Relaxed surfaces of ZrLi2Mg3Ca6S12 (C2/m)

Miller indices refer to the conventional cell with roughly a = 6.7 Å, b = 11.6 Å, c = 13.3 Å, beta = 109.6°. A slab's termination, or an adsorbate's site, needn't be the most stable one. Unless it was free, the lattice is the bulk crystal's, which may come from another functional.

A (10-2) slab (24 Ca, 8 Li, 12 Mg, 48 S and 4 Zr atoms), relaxed in r2SCAN+rVV10:
96
Lattice="11.5676 0 0 0 15.3756 0 0 0 23.4529" pbc="T T F"
S 3.971 0.135 7.501
S 7.597 0.135 7.501
S 3.988 3.719 7.529
S 7.58 3.719 7.529
S 0 3.858 7.5
S 0 11.406 7.513
Ca 1.914 5.791 7.605
Ca 9.654 5.791 7.605
S 3.856 11.4 7.568
S 7.712 11.4 7.568
Ca 1.965 13.469 7.588
Ca 9.603 13.469 7.588
Ca 5.784 5.85 7.66
S 0 7.844 7.687
S 3.846 7.839 7.677
S 7.722 7.839 7.677
Ca 5.784 13.433 7.696
S 0 0.029 7.75
Li 1.805 2.012 7.784
Li 9.762 2.012 7.784
Zr 5.784 1.844 7.865
Mg 1.917 9.607 7.858
Mg 5.784 9.599 7.885
Mg 9.65 9.607 7.858
Zr 0 0.005 10.28
S 1.867 1.799 10.322
S 9.701 1.799 10.322
S 5.784 1.855 10.289
Ca 0 3.877 10.25
Ca 3.813 3.868 10.317
Ca 7.755 3.868 10.317
Mg 0 7.674 10.322
Mg 3.867 7.679 10.333
Mg 7.701 7.679 10.333
Ca 0 11.53 10.309
S 1.864 13.572 10.343
S 9.704 13.572 10.343
Li 3.813 15.321 10.309
Li 7.755 15.321 10.309
S 1.94 5.895 10.402
S 5.784 5.875 10.439
S 9.628 5.895 10.402
S 1.925 9.513 10.379
S 5.784 9.494 10.387
S 9.642 9.513 10.379
Ca 3.845 11.551 10.367
Ca 7.722 11.551 10.367
S 5.784 13.521 10.511
S 0 15.296 12.942
S 0 7.567 13.014
Ca 1.938 1.89 13.086
Ca 5.784 1.911 13.144
Ca 9.629 1.89 13.086
S 0 3.947 13.066
S 3.859 3.928 13.074
S 7.709 3.928 13.074
Mg 1.917 5.762 13.12
Mg 5.784 5.767 13.131
Mg 9.65 5.762 13.12
S 3.844 7.547 13.051
S 7.724 7.547 13.051
Ca 1.971 9.573 13.136
Ca 9.597 9.573 13.136
S 3.917 11.642 13.131
S 7.65 11.642 13.131
Li 1.971 13.496 13.144
Li 9.597 13.496 13.144
S 3.92 15.245 13.11
S 7.648 15.245 13.11
Ca 5.784 9.564 13.203
S 0 11.586 13.164
Zr 5.784 13.437 13.173
Mg 0 3.842 15.568
Mg 3.866 3.834 15.595
Mg 7.701 3.834 15.595
Zr 0 11.597 15.588
Li 3.978 11.429 15.669
Li 7.589 11.429 15.669
S 5.784 13.412 15.703
Ca 0 0.009 15.757
S 1.938 5.602 15.776
S 5.784 5.597 15.766
S 9.63 5.602 15.776
Ca 0 7.592 15.793
Ca 3.87 7.65 15.848
Ca 7.698 7.65 15.848
S 1.928 2.041 15.885
S 5.784 2.035 15.94
S 9.639 2.041 15.885
S 1.796 9.722 15.924
S 9.772 9.722 15.924
Ca 3.819 15.348 15.865
Ca 7.749 15.348 15.865
S 5.784 9.583 15.953
S 1.813 13.306 15.951
S 9.754 13.306 15.951

A (132) slab (24 Ca, 8 Li, 12 Mg, 48 S and 4 Zr atoms), relaxed in r2SCAN+rVV10:
96
Lattice="11.5673 0 0 3.8538 15.374 0 0 0 23.4547" pbc="T T F"
S 5.783 2.043 7.512
S 9.64 9.579 7.499
S 5.651 9.722 7.53
S 13.625 9.721 7.53
S 5.666 13.305 7.501
S 13.609 13.304 7.503
S 1.928 2.042 7.568
S 9.638 2.034 7.57
Ca 7.725 7.648 7.605
Ca 11.552 7.646 7.606
Ca 7.674 15.349 7.587
Ca 11.6 15.347 7.588
Ca 11.568 0.01 7.697
S 1.922 5.601 7.677
S 5.79 5.606 7.685
S 9.636 5.59 7.678
Ca 3.854 7.592 7.66
Li 7.832 11.422 7.784
Li 11.445 11.422 7.783
S 9.636 13.411 7.751
Mg 3.861 3.832 7.856
Mg 7.711 3.834 7.859
Mg 11.561 3.842 7.888
Zr 3.855 11.594 7.868
Ca 5.783 1.912 10.308
Mg 1.915 5.761 10.333
Mg 5.783 5.771 10.338
Mg 9.65 5.756 10.316
Ca 5.827 9.569 10.318
Ca 9.639 9.566 10.251
Ca 13.449 9.572 10.319
S 3.855 11.583 10.291
S 7.77 11.642 10.323
S 11.505 11.643 10.322
Zr 9.637 13.437 10.28
Li 5.828 13.493 10.305
Li 13.448 13.494 10.305
S 7.773 15.244 10.342
S 11.5 15.244 10.343
Ca 1.938 1.89 10.368
Ca 9.628 1.887 10.369
S 3.858 3.932 10.378
S 7.707 3.927 10.379
S 11.567 3.941 10.39
S 7.706 7.546 10.402
S 11.574 7.548 10.409
S 3.851 7.563 10.433
S 3.855 15.292 10.513
S 9.637 13.522 12.942
S 5.787 5.877 13.022
S 9.631 5.892 13.046
S 1.867 1.799 13.132
S 9.7 1.797 13.133
Ca 3.811 3.871 13.136
Ca 7.756 3.868 13.136
S 1.931 5.895 13.052
Mg 3.855 7.669 13.116
Mg 7.722 7.679 13.121
Mg 11.555 7.684 13.139
S 5.779 9.508 13.077
S 9.638 9.499 13.065
S 13.498 9.513 13.075
Ca 3.855 11.528 13.147
Ca 7.7 11.551 13.087
Ca 11.576 11.553 13.086
S 5.718 13.57 13.113
S 13.559 13.57 13.112
Li 7.664 15.321 13.149
Li 11.611 15.321 13.15
Zr 0.001 0.004 13.175
S 5.782 1.858 13.164
Ca 11.566 3.874 13.203
Zr 5.783 1.846 15.587
Mg 5.777 9.608 15.598
Mg 9.644 9.598 15.567
Mg 13.494 9.606 15.596
S 11.569 0.029 15.704
Li 1.806 2.018 15.671
Li 9.76 2.018 15.671
Ca 1.912 5.792 15.849
Ca 5.783 5.848 15.795
Ca 9.653 5.794 15.848
S 3.848 7.834 15.769
S 7.715 7.839 15.777
S 11.569 7.85 15.777
Ca 9.637 13.43 15.757
S 3.986 3.718 15.925
S 7.58 3.719 15.925
S 3.854 11.397 15.943
S 7.71 11.399 15.887
S 11.567 11.406 15.885
Ca 5.818 13.465 15.868
Ca 13.459 13.467 15.867
S 3.971 0.135 15.953
S 7.596 0.136 15.952
S 11.565 3.861 15.955
